Relaxed surfaces of YIr3 (R-3m)

Miller indices refer to the conventional cell with roughly a = 5.3 Å, c = 26.2 Å. A slab's termination, or an adsorbate's site, needn't be the most stable one. Unless it was free, the lattice is the bulk crystal's, which may come from another functional.

A (0001) slab with H added as an adsorbate (HIr18Y6), relaxed in RPBE with the first 15 atoms held:
25
Lattice="5.3356 0 0 0 9.2416 0 0 0 24.1216" pbc="T T F"
Ir 0 0.004 6.488
Y 2.668 1.472 7.166
Y 0 6.189 7.254
Ir 0 1.559 8.621
Ir 1.337 8.451 8.637
Ir 3.998 8.451 8.637
Ir 1.341 3.853 8.663
Ir 3.995 3.853 8.663
Ir 2.668 6.15 8.67
Ir 0 0 10.831
Y 2.668 1.54 10.811
Ir 0 3.081 10.791
Ir 2.668 4.621 10.831
Y 0 6.161 10.811
Ir 2.668 7.701 10.791
Ir 5.328 1.516 13.004
Ir 1.307 3.858 12.98
Ir 3.977 3.865 12.975
Ir 2.643 6.165 12.962
Ir 1.33 8.462 12.956
Ir 3.99 8.456 12.96
Y 5.322 6.087 14.372
Y 2.64 1.634 14.513
Ir 5.119 2.981 15.162
H 4.171 2.372 16.391

A (0001) slab with H added as an adsorbate (HIr18Y6), relaxed in RPBE with the first 15 atoms held:
25
Lattice="5.3356 0 0 0 9.2416 0 0 0 24.1216" pbc="T T F"
Ir 0 0.004 6.488
Y 2.668 1.472 7.166
Y 0 6.189 7.254
Ir 0 1.559 8.621
Ir 1.337 8.451 8.637
Ir 3.998 8.451 8.637
Ir 1.341 3.853 8.663
Ir 3.995 3.853 8.663
Ir 2.668 6.15 8.67
Ir 0 0 10.831
Y 2.668 1.54 10.811
Ir 0 3.081 10.791
Ir 2.668 4.621 10.831
Y 0 6.161 10.811
Ir 2.668 7.701 10.791
Ir 0 1.55 13.016
Ir 1.343 3.867 12.973
Ir 3.992 3.867 12.973
Ir 2.668 6.19 12.953
Ir 1.347 8.503 12.965
Ir 3.989 8.503 12.965
Y 0 6.123 14.43
Y 2.668 1.66 14.456
Ir 0 3.338 15.164
H 5.334 4.5 16.364
